Relaxed structures from a DFT study of atomic N adsorbed on Al/Sc-terminated Al3Sc(111)

They can include metastable forms and reference structures, such as a clean host or a free molecule. Learned potentials proposed many of the starting structures, and made any amorphous part.

A slab (Al48NSc16), relaxed in rev-vdW-DF2 with the first 32 atoms held:
65
Lattice="11.5808 0 0 -5.7904 10.0292 0 0 0 22.5" pbc="T T F"
Sc 0 0 6
Al 2.895 0 6
Sc 5.79 0 6
Al 8.686 0 6
Al -1.448 2.507 6
Al 1.448 2.507 6
Al 4.343 2.507 6
Al 7.238 2.507 6
Sc -2.895 5.015 6
Al 0 5.015 6
Sc 2.895 5.015 6
Al 5.79 5.015 6
Al -4.343 7.522 6
Al -1.448 7.522 6
Al 1.448 7.522 6
Al 4.343 7.522 6
Al 1.448 0.836 8.364
Al 4.343 0.836 8.364
Al 7.238 0.836 8.364
Al 10.133 0.836 8.364
Sc 0 3.343 8.364
Al 2.895 3.343 8.364
Sc 5.79 3.343 8.364
Al 8.686 3.343 8.364
Al -1.448 5.85 8.364
Al 1.448 5.85 8.364
Al 4.343 5.85 8.364
Al 7.238 5.85 8.364
Sc -2.895 8.358 8.364
Al 0 8.358 8.364
Sc 2.895 8.358 8.364
Al 5.79 8.358 8.364
Sc 8.684 1.673 10.72
Sc -0.003 6.686 10.72
Al 2.888 6.726 10.749
Sc 5.788 6.688 10.724
Al 4.305 9.18 10.749
Al -0.017 1.692 10.762
Sc 2.891 1.674 10.844
Al 5.798 1.685 10.756
Al -1.414 4.159 10.794
Al 1.421 4.183 10.762
Al 4.351 4.185 10.755
Al 7.194 4.159 10.802
Al -2.9 6.734 10.802
Al -4.344 9.183 10.755
Al -1.455 9.18 10.756
Al 1.468 9.181 10.751
Sc 2.886 5.077 13.048
Sc 5.732 10.006 13.048
Al 1.262 2.615 13.137
Al 4.53 2.635 13.127
Sc 8.683 5.016 13.085
Al -2.912 9.804 13.127
Sc 0.029 10.012 13.053
Al 4.297 7.548 13.244
Al 1.47 7.553 13.237
Al 2.879 9.994 13.237
N 2.905 1.666 13.251
Al 7.261 2.498 13.302
Al 10.107 2.507 13.296
Al -0.013 5.038 13.296
Al 5.79 5.046 13.308
Al -1.428 7.507 13.302
Al 7.211 7.506 13.308

A slab (Al48NSc16), relaxed in rev-vdW-DF2 with the first 32 atoms held:
65
Lattice="11.5808 0 0 -5.7904 10.0292 0 0 0 22.5" pbc="T T F"
Sc 0 0 6
Al 2.895 0 6
Sc 5.79 0 6
Al 8.686 0 6
Al -1.448 2.507 6
Al 1.448 2.507 6
Al 4.343 2.507 6
Al 7.238 2.507 6
Sc -2.895 5.015 6
Al 0 5.015 6
Sc 2.895 5.015 6
Al 5.79 5.015 6
Al -4.343 7.522 6
Al -1.448 7.522 6
Al 1.448 7.522 6
Al 4.343 7.522 6
Al 1.448 0.836 8.364
Al 4.343 0.836 8.364
Al 7.238 0.836 8.364
Al 10.133 0.836 8.364
Sc 0 3.343 8.364
Al 2.895 3.343 8.364
Sc 5.79 3.343 8.364
Al 8.686 3.343 8.364
Al -1.448 5.85 8.364
Al 1.448 5.85 8.364
Al 4.343 5.85 8.364
Al 7.238 5.85 8.364
Sc -2.895 8.358 8.364
Al 0 8.358 8.364
Sc 2.895 8.358 8.364
Al 5.79 8.358 8.364
Al 5.784 1.663 10.694
Sc -0.005 6.683 10.731
Sc 5.784 6.692 10.702
Al -4.331 9.178 10.747
Al 4.321 9.181 10.748
Al -0.005 1.71 10.77
Sc 2.9 1.673 10.764
Sc 8.673 1.675 10.759
Al -1.435 4.162 10.774
Al 1.424 4.16 10.778
Al 4.374 4.165 10.783
Al 7.189 4.16 10.788
Al -2.901 6.729 10.767
Al 2.889 6.731 10.769
Al -1.468 9.183 10.769
Al 1.454 9.186 10.761
Sc -0.004 0.011 13.047
Sc -2.895 5.043 13.048
Sc 2.888 5.048 13.051
Al -2.965 9.924 13.141
Al 2.952 9.923 13.13
Sc 5.783 0.058 13.16
Al -4.335 7.538 13.236
Al 4.329 7.54 13.244
Al -1.445 2.547 13.291
Al 1.438 2.537 13.301
Al -0.011 5.019 13.298
Al 5.782 5.105 13.261
Al -1.483 7.523 13.278
Al 1.477 7.531 13.262
Al 4.295 2.681 13.404
Al 7.28 2.675 13.418
N 5.782 1.811 14.04

A slab (Al48NSc16), relaxed in rev-vdW-DF2 with the first 32 atoms held:
65
Lattice="11.5808 0 0 -5.7904 10.0292 0 0 0 22.5" pbc="T T F"
Sc 0 0 6
Al 2.895 0 6
Sc 5.79 0 6
Al 8.686 0 6
Al -1.448 2.507 6
Al 1.448 2.507 6
Al 4.343 2.507 6
Al 7.238 2.507 6
Sc -2.895 5.015 6
Al 0 5.015 6
Sc 2.895 5.015 6
Al 5.79 5.015 6
Al -4.343 7.522 6
Al -1.448 7.522 6
Al 1.448 7.522 6
Al 4.343 7.522 6
Al 1.448 0.836 8.364
Al 4.343 0.836 8.364
Al 7.238 0.836 8.364
Al 10.133 0.836 8.364
Sc 0 3.343 8.364
Al 2.895 3.343 8.364
Sc 5.79 3.343 8.364
Al 8.686 3.343 8.364
Al -1.448 5.85 8.364
Al 1.448 5.85 8.364
Al 4.343 5.85 8.364
Al 7.238 5.85 8.364
Sc -2.895 8.358 8.364
Al 0 8.358 8.364
Sc 2.895 8.358 8.364
Al 5.79 8.358 8.364
Sc 8.689 1.674 10.697
Sc 0 6.682 10.697
Al -0.008 1.709 10.752
Sc 2.884 1.678 10.783
Al 5.784 1.696 10.779
Al -1.419 4.163 10.752
Al 1.413 4.168 10.751
Al 4.36 4.159 10.763
Al 7.213 4.169 10.753
Al -2.899 6.713 10.754
Al 2.885 6.732 10.762
Sc 5.788 6.687 10.789
Al -4.317 9.189 10.762
Al -1.471 9.187 10.779
Al 1.456 9.188 10.772
Al 4.298 9.18 10.761
Sc 11.552 0.014 13.032
Sc 2.869 5.033 13.033
Sc 8.671 5.023 13.036
Sc 5.712 0.045 13.171
Al -1.45 2.538 13.236
Al 7.295 2.548 13.169
Al 1.336 2.571 13.225
Al -0.027 5.001 13.235
Al -1.455 7.453 13.168
Al 1.452 7.534 13.244
Al 2.887 10.019 13.244
Al 5.774 4.959 13.288
Al -4.303 7.564 13.288
Al 4.282 7.557 13.276
Al 2.732 0.01 13.513
Al 4.251 2.644 13.517
N 4.207 0.914 14.119
